Relaxed structures from a DFT study of SiHOCH(CH2N(CH3)2)(CH3) adsorbed on Ni-terminated δ-Ni2Si(100) (axes b < a < c)

They can include metastable forms and reference structures, such as a clean host or a free molecule. Learned potentials proposed many of the starting structures, and made any amorphous part.

A slab (C5H13NNi48OSi25), relaxed in rev-vdW-DF2 with the first 32 atoms held:
93
Lattice="10.2355 0 0 -0.551 10.2207 0 0 0 25" pbc="T T F"
Ni 0.311 1.679 6
Ni 7.85 4.234 6
Ni 5.154 6.789 6
Ni 2.457 9.344 6
Ni 4.737 0.949 6.646
Ni 2.041 3.504 6.646
Ni 9.58 6.059 6.646
Ni 6.883 8.614 6.646
Si 9.008 0.055 6.872
Si 6.311 2.61 6.872
Si 3.615 5.165 6.872
Si 0.918 7.72 6.872
Si 2.542 1.332 7.232
Si -0.155 3.887 7.232
Si 7.384 6.443 7.232
Si 4.687 8.998 7.232
Ni 8.507 2.226 7.459
Ni 5.81 4.782 7.459
Ni 3.114 7.337 7.459
Ni 0.417 9.892 7.459
Ni 6.777 0.401 8.104
Ni 4.081 2.956 8.104
Ni 1.384 5.511 8.104
Ni 8.923 8.067 8.104
Ni 0.762 2.154 8.508
Ni 8.3 4.709 8.508
Ni 5.604 7.264 8.508
Ni 2.907 9.819 8.508
Ni 9.268 0.329 9.154
Ni 6.571 2.884 9.154
Ni 3.874 5.439 9.154
Ni 1.178 7.994 9.154
Si 4.997 1.227 9.343
Si 9.845 6.329 9.327
Si 7.136 8.891 9.317
Si 2.306 3.777 9.356
Si 8.761 2.491 9.693
Si 6.048 5.012 9.795
Si 3.347 7.584 9.781
Si 0.637 10.145 9.797
Ni 2.769 1.577 9.937
Ni 0.086 4.132 9.929
Ni 7.623 6.686 9.91
Ni 4.94 9.267 9.927
Ni 4.485 3.399 10.527
Ni 9.331 8.505 10.533
Ni 7.291 0.968 10.638
Ni 1.804 5.935 10.568
Ni 5.185 6.831 11.034
Ni 2.486 9.385 11.043
Ni 0.203 1.706 11.094
Ni 7.879 4.093 11.094
Ni 6.881 8.619 11.546
Ni 4.725 0.924 11.566
Ni 2.006 3.458 11.588
Ni 9.493 5.977 11.557
Si 0.869 7.697 12.019
Si 8.935 0.024 12.175
Si 6.283 2.526 12.238
Si -0.181 3.818 12.23
Ni 5.774 4.742 12.205
Si 7.293 6.456 12.202
Ni 3.091 7.296 12.222
Si 4.663 8.965 12.246
Ni 0.372 9.877 12.25
Si 2.522 1.3 12.269
Si 3.544 5.067 12.274
Ni 8.506 2.219 12.831
Ni 6.708 0.328 12.924
Ni 4.066 2.893 12.887
Ni 1.325 5.49 12.943
Ni 8.893 7.975 12.921
Si 9.736 6.26 14.026
H 7.41 4.622 14.099
H 1.094 5.988 14.466
H 0.405 1.548 14.81
N 8.63 2.195 14.932
H 8.824 0.079 15.045
H 7.127 0.681 15.065
H 0.203 3.308 15.087
C 7.784 4.644 15.141
O 9.109 5.194 15.15
C 10.056 2.315 15.34
C 8.162 0.869 15.419
H 6.747 2.859 15.577
C 7.789 3.209 15.649
H 6.835 6.528 15.589
H 5.818 5.112 15.936
C 6.846 5.501 15.982
H -0.089 2.158 16.431
H 8.158 0.847 16.527
H 8.083 3.192 16.718
H 7.178 5.529 17.03

A slab (C5H13NNi48OSi25), relaxed in rev-vdW-DF2 with the first 32 atoms held:
93
Lattice="10.2355 0 0 -0.551 10.2207 0 0 0 25" pbc="T T F"
Ni 0.311 1.679 6
Ni 7.85 4.234 6
Ni 5.154 6.789 6
Ni 2.457 9.344 6
Ni 4.737 0.949 6.646
Ni 2.041 3.504 6.646
Ni 9.58 6.059 6.646
Ni 6.883 8.614 6.646
Si 9.008 0.055 6.872
Si 6.311 2.61 6.872
Si 3.615 5.165 6.872
Si 0.918 7.72 6.872
Si 2.542 1.332 7.232
Si -0.155 3.887 7.232
Si 7.384 6.443 7.232
Si 4.687 8.998 7.232
Ni 8.507 2.226 7.459
Ni 5.81 4.782 7.459
Ni 3.114 7.337 7.459
Ni 0.417 9.892 7.459
Ni 6.777 0.401 8.104
Ni 4.081 2.956 8.104
Ni 1.384 5.511 8.104
Ni 8.923 8.067 8.104
Ni 0.762 2.154 8.508
Ni 8.3 4.709 8.508
Ni 5.604 7.264 8.508
Ni 2.907 9.819 8.508
Ni 9.268 0.329 9.154
Ni 6.571 2.884 9.154
Ni 3.874 5.439 9.154
Ni 1.178 7.994 9.154
Si 4.998 1.214 9.313
Si 2.299 3.779 9.306
Si 9.833 6.336 9.334
Si 7.143 8.884 9.346
Si 8.741 2.471 9.774
Si 6.036 5.025 9.776
Si 3.341 7.575 9.785
Si 0.642 10.137 9.783
Ni 2.78 1.589 9.902
Ni 0.093 4.14 9.927
Ni 7.617 6.692 9.937
Ni 4.922 9.242 9.925
Ni 7.217 0.833 10.531
Ni 9.343 8.522 10.537
Ni 4.504 3.39 10.605
Ni 1.808 5.952 10.578
Ni 0.348 1.729 11.035
Ni 7.885 4.281 11.035
Ni 2.48 9.369 11.046
Ni 5.19 6.826 11.05
Ni 4.706 0.936 11.542
Ni 2.056 3.469 11.566
Ni 9.575 6.058 11.565
Ni 6.867 8.601 11.58
Si 3.623 5.149 12.049
Si 6.261 2.551 12.053
Si 2.541 1.272 12.195
Ni 8.489 2.203 12.222
Si -0.207 3.894 12.225
Si 0.845 7.701 12.223
Ni 0.369 9.892 12.235
Ni 5.817 4.752 12.261
Si 7.38 6.435 12.268
Ni 3.084 7.326 12.253
Si 4.67 8.984 12.251
Si 8.379 10.208 12.312
Ni 6.726 0.379 12.877
Ni 8.889 8.038 12.908
Ni 1.317 5.533 12.983
Ni 3.996 2.903 13.12
Si 2.057 3.7 13.87
H 1.804 5.309 14.47
H 5.781 0.774 14.657
H 3.365 0.64 14.866
H 6.592 2.384 14.871
N 4.485 2.392 15.141
H 0.962 0.315 15.241
C 5.803 1.721 15.244
O 1.508 2.941 15.224
C 3.472 1.413 15.644
H 5.334 4.267 15.591
C 4.567 3.599 16.004
H 3.613 4.137 16.023
C 2.102 1.955 16.074
C 1.126 0.795 16.219
H 6.011 1.455 16.299
H 3.881 0.92 16.549
H 0.161 1.163 16.592
H 1.512 0.041 16.922
H 4.844 3.314 17.037
H 2.222 2.456 17.053

A slab (C5H13NNi48OSi25), relaxed in rev-vdW-DF2 with the first 32 atoms held:
93
Lattice="10.2355 0 0 -0.551 10.2207 0 0 0 25" pbc="T T F"
Ni 0.311 1.679 6
Ni 7.85 4.234 6
Ni 5.154 6.789 6
Ni 2.457 9.344 6
Ni 4.737 0.949 6.646
Ni 2.041 3.504 6.646
Ni 9.58 6.059 6.646
Ni 6.883 8.614 6.646
Si 9.008 0.055 6.872
Si 6.311 2.61 6.872
Si 3.615 5.165 6.872
Si 0.918 7.72 6.872
Si 2.542 1.332 7.232
Si -0.155 3.887 7.232
Si 7.384 6.443 7.232
Si 4.687 8.998 7.232
Ni 8.507 2.226 7.459
Ni 5.81 4.782 7.459
Ni 3.114 7.337 7.459
Ni 0.417 9.892 7.459
Ni 6.777 0.401 8.104
Ni 4.081 2.956 8.104
Ni 1.384 5.511 8.104
Ni 8.923 8.067 8.104
Ni 0.762 2.154 8.508
Ni 8.3 4.709 8.508
Ni 5.604 7.264 8.508
Ni 2.907 9.819 8.508
Ni 9.268 0.329 9.154
Ni 6.571 2.884 9.154
Ni 3.874 5.439 9.154
Ni 1.178 7.994 9.154
Si 2.307 3.772 9.322
Si 9.837 6.332 9.318
Si 7.131 8.895 9.328
Si 4.998 1.219 9.354
Si 3.357 7.589 9.747
Si 8.739 2.474 9.784
Si 6.045 5.023 9.79
Si 0.639 10.135 9.782
Ni 2.776 1.574 9.933
Ni 0.098 4.151 9.909
Ni 7.616 6.693 9.908
Ni 4.917 9.25 9.944
Ni 7.194 0.856 10.531
Ni 4.526 3.381 10.528
Ni 1.862 5.997 10.622
Ni 9.295 8.52 10.589
Ni 0.343 1.735 11.041
Ni 2.488 9.34 11.026
Ni 7.91 4.269 11.052
Ni 5.133 6.82 11.059
Ni 2.024 3.498 11.548
Ni 4.703 0.928 11.59
Ni 9.577 6.032 11.551
Ni 6.851 8.577 11.552
Si 0.84 7.686 12.008
Si 3.592 5.102 12.127
Ni 8.474 2.187 12.247
Si -0.18 3.843 12.227
Ni 5.819 4.749 12.221
Si 7.388 6.434 12.215
Ni 0.393 9.899 12.212
Si 8.38 10.191 12.214
Si 2.527 1.338 12.264
Si 6.238 2.533 12.319
Si 4.67 8.987 12.281
Ni 3.104 7.342 12.439
Ni 6.746 0.361 12.882
Ni 4.039 2.947 12.89
Ni 1.333 5.403 12.991
Ni 8.901 8.038 13.019
Si 1.986 7.09 14.263
H 0.71 9.528 14.367
H 1.415 5.549 14.613
H 6.491 7.765 14.863
H 6.965 9.485 14.909
H 8.028 6.061 15.145
N 8.578 8.102 15.073
C 7.166 8.488 15.338
C 0.663 9.189 15.43
H 9.754 6.361 15.469
O 1.297 7.897 15.526
C 8.743 6.733 15.639
H 8.995 10.084 15.629
C 9.429 9.088 15.813
H 2.994 0.057 15.956
H 1.487 0.965 16.215
C 1.401 10.192 16.297
H 6.978 8.512 16.428
H 8.537 6.752 16.726
H 9.341 8.871 16.897
H 1.397 9.879 17.352

A slab (C5H13NNi48OSi25), relaxed in rev-vdW-DF2 with the first 32 atoms held:
93
Lattice="10.2355 0 0 -0.551 10.2207 0 0 0 25" pbc="T T F"
Ni 0.311 1.679 6
Ni 7.85 4.234 6
Ni 5.154 6.789 6
Ni 2.457 9.344 6
Ni 4.737 0.949 6.646
Ni 2.041 3.504 6.646
Ni 9.58 6.059 6.646
Ni 6.883 8.614 6.646
Si 9.008 0.055 6.872
Si 6.311 2.61 6.872
Si 3.615 5.165 6.872
Si 0.918 7.72 6.872
Si 2.542 1.332 7.232
Si -0.155 3.887 7.232
Si 7.384 6.443 7.232
Si 4.687 8.998 7.232
Ni 8.507 2.226 7.459
Ni 5.81 4.782 7.459
Ni 3.114 7.337 7.459
Ni 0.417 9.892 7.459
Ni 6.777 0.401 8.104
Ni 4.081 2.956 8.104
Ni 1.384 5.511 8.104
Ni 8.923 8.067 8.104
Ni 0.762 2.154 8.508
Ni 8.3 4.709 8.508
Ni 5.604 7.264 8.508
Ni 2.907 9.819 8.508
Ni 9.268 0.329 9.154
Ni 6.571 2.884 9.154
Ni 3.874 5.439 9.154
Ni 1.178 7.994 9.154
Si 2.301 3.772 9.348
Si 9.836 6.325 9.321
Si 7.13 8.897 9.346
Si 5.001 1.218 9.365
Si 3.361 7.594 9.747
Si 8.739 2.47 9.788
Si 6.042 5.023 9.793
Si 0.639 10.138 9.786
Ni 2.779 1.577 9.938
Ni 0.091 4.14 9.935
Ni 7.613 6.693 9.915
Ni 4.918 9.247 9.963
Ni 7.196 0.853 10.539
Ni 4.518 3.382 10.531
Ni 1.855 5.987 10.524
Ni 9.289 8.518 10.582
Ni 0.358 1.742 11.039
Ni 7.899 4.267 11.045
Ni 2.488 9.332 11.039
Ni 5.12 6.814 11.069
Ni 9.568 6.024 11.545
Ni 4.699 0.917 11.6
Ni 2.012 3.514 11.585
Ni 6.845 8.568 11.576
Si 0.841 7.669 12.027
Ni 8.491 2.19 12.233
Ni 5.807 4.742 12.224
Si 3.576 5.107 12.152
Si 7.381 6.425 12.227
Ni 0.388 9.89 12.198
Si 2.521 1.334 12.263
Si 6.246 2.527 12.308
Si -0.165 3.888 12.294
Si 4.654 8.966 12.319
Si 8.376 10.18 12.257
Ni 3.068 7.324 12.436
Ni 6.74 0.355 12.889
Ni 4.04 2.941 12.89
Ni 1.382 5.543 12.926
Ni 8.928 8.015 13
H 1.009 9.096 14.204
Si 2.515 6.704 14.514
H 6.757 7.606 15.033
H 8.294 5.88 15.091
N 8.857 7.919 15.057
H -0.186 6.152 15.151
H 7.252 9.315 15.152
C 1.01 8.914 15.303
H 3.44 6.004 15.47
C 9.083 6.519 15.509
C 7.481 8.294 15.488
O 1.728 7.71 15.589
H 9.383 9.868 15.607
H 2.769 10.12 15.607
H 1.795 0.81 15.732
C -0.443 8.857 15.758
C 1.733 10.075 15.974
H 9.053 6.471 16.614
H 7.401 8.238 16.59
H 9.758 8.631 16.843
H 1.754 9.945 17.067
